Relaxed structures from a DFT study of SOCl2 adsorbed on bare anatase TiO2(101)

They can include metastable forms and reference structures, such as a clean host or a free molecule. Learned potentials proposed many of the starting structures, and made any amorphous part.

A slab (Cl2O97STi48), relaxed in r2SCAN+rVV10 with the first 36 atoms held:
148
Lattice="11.3252 0 0 0 10.2475 0 0 0 34" pbc="T T F"
O 3.773 1.525 5
O 7.548 1.525 5
O 11.323 1.525 5
O 1.885 6.649 5
O 5.661 6.649 5
O 9.436 6.649 5
O 1.886 3.627 5.66
O 5.661 3.627 5.66
O 9.436 3.627 5.66
O 3.773 8.751 5.66
O 7.548 8.751 5.66
O 11.323 8.751 5.66
Ti 3.774 3.12 5.878
Ti 7.549 3.12 5.878
Ti 11.324 3.12 5.878
Ti 1.886 8.243 5.878
Ti 5.661 8.243 5.878
Ti 9.436 8.243 5.878
Ti 3.773 0.345 6.408
Ti 7.548 0.345 6.408
Ti 11.323 0.345 6.408
O 3.773 5.083 6.402
O 7.548 5.083 6.402
O 11.323 5.083 6.402
Ti 1.885 5.469 6.408
Ti 5.66 5.469 6.408
Ti 9.435 5.469 6.408
O 1.886 10.207 6.402
O 5.661 10.207 6.402
O 9.436 10.207 6.402
O 3.773 2.171 7.378
O 7.549 2.171 7.378
O 11.324 2.171 7.378
O 1.886 7.295 7.378
O 5.661 7.295 7.378
O 9.436 7.295 7.378
O 3.774 10.165 8.45
O 11.324 10.167 8.449
O 1.885 5.039 8.452
O 5.662 5.039 8.453
O 9.436 5.037 8.457
O 7.548 10.166 8.451
Ti 3.774 1.671 9.32
Ti 7.549 1.671 9.321
Ti 11.323 1.674 9.318
Ti 1.887 6.792 9.322
Ti 5.661 6.792 9.322
Ti 9.435 6.784 9.321
O 1.886 2.072 9.37
O 5.661 2.072 9.371
O 9.436 2.071 9.372
O 3.774 7.193 9.37
O 7.549 7.191 9.371
O 11.323 7.191 9.371
O 3.774 3.565 9.949
O 1.886 8.689 9.938
O 5.662 8.689 9.94
O 9.436 8.689 9.935
O 7.549 3.565 9.95
O 11.323 3.565 9.95
Ti 9.435 3.948 10.008
Ti 1.886 3.952 9.994
Ti 5.661 3.952 9.995
Ti 3.774 9.075 9.988
Ti 7.55 9.073 9.989
Ti 11.321 9.07 9.983
O 3.773 0.61 10.842
O 7.552 0.611 10.845
O 11.321 0.612 10.843
O 1.889 5.733 10.844
O 5.66 5.734 10.846
O 9.434 5.73 10.849
O 11.32 8.654 11.946
O 1.883 3.529 11.966
O 5.666 3.53 11.966
O 9.436 3.52 11.982
O 3.774 8.655 11.957
O 7.552 8.654 11.954
Ti 3.775 0.192 12.808
Ti 7.549 0.194 12.808
Ti 11.323 0.201 12.794
Ti 1.89 5.311 12.816
Ti 5.661 5.312 12.817
Ti 9.434 5.298 12.819
O 1.886 0.583 12.857
O 5.662 0.582 12.857
O 9.437 0.578 12.873
O 3.775 5.697 12.864
O 7.549 5.695 12.863
O 11.323 5.695 12.855
O 3.775 2.073 13.431
O 1.888 7.194 13.424
O 5.661 7.194 13.43
O 9.436 7.192 13.432
O 7.549 2.066 13.456
O 11.324 2.064 13.463
Ti 1.888 2.472 13.493
Ti 5.661 2.472 13.491
Ti 9.435 2.464 13.536
Ti 3.774 7.597 13.481
Ti 7.551 7.593 13.476
Ti 11.322 7.584 13.459
O 0.009 9.342 14.329
O 7.537 9.346 14.341
O 3.775 9.351 14.346
O 1.884 4.231 14.357
O 5.662 4.229 14.359
O 9.437 4.229 14.368
O 1.922 1.989 15.437
O 5.644 1.984 15.436
O 0.01 7.098 15.412
O 3.773 7.101 15.432
O 7.543 7.102 15.425
O 9.424 1.981 15.484
Ti 11.32 8.963 16.321
O 9.434 9.342 16.334
Ti 1.882 3.814 16.404
Ti 5.663 3.813 16.404
Ti 9.437 3.801 16.411
O 3.771 4.205 16.407
O 7.549 4.203 16.406
O 11.324 4.213 16.399
Ti 3.776 8.93 16.394
Ti 7.556 8.947 16.373
O 1.892 9.322 16.373
O 5.66 9.322 16.379
Ti 1.897 1.032 16.933
Ti 5.657 1.031 16.933
Ti 3.773 6.158 16.934
Ti 7.553 6.166 16.929
Ti 11.319 6.175 16.922
Ti 9.434 1.029 17.028
O 0.014 0.543 17.073
O 7.534 0.532 17.139
O 3.776 0.518 17.177
O 1.88 5.665 17.164
O 5.663 5.659 17.16
O 9.438 5.665 17.157
O 1.873 2.633 17.811
O 5.663 2.634 17.809
O 9.446 2.662 17.842
O 3.773 7.76 17.808
O 7.58 7.773 17.798
O 11.281 7.8 17.78
O 9.531 10.238 19.096
S 10.216 9.261 19.924
Cl 0.866 9.904 20.137
Cl 9.576 9.676 21.858
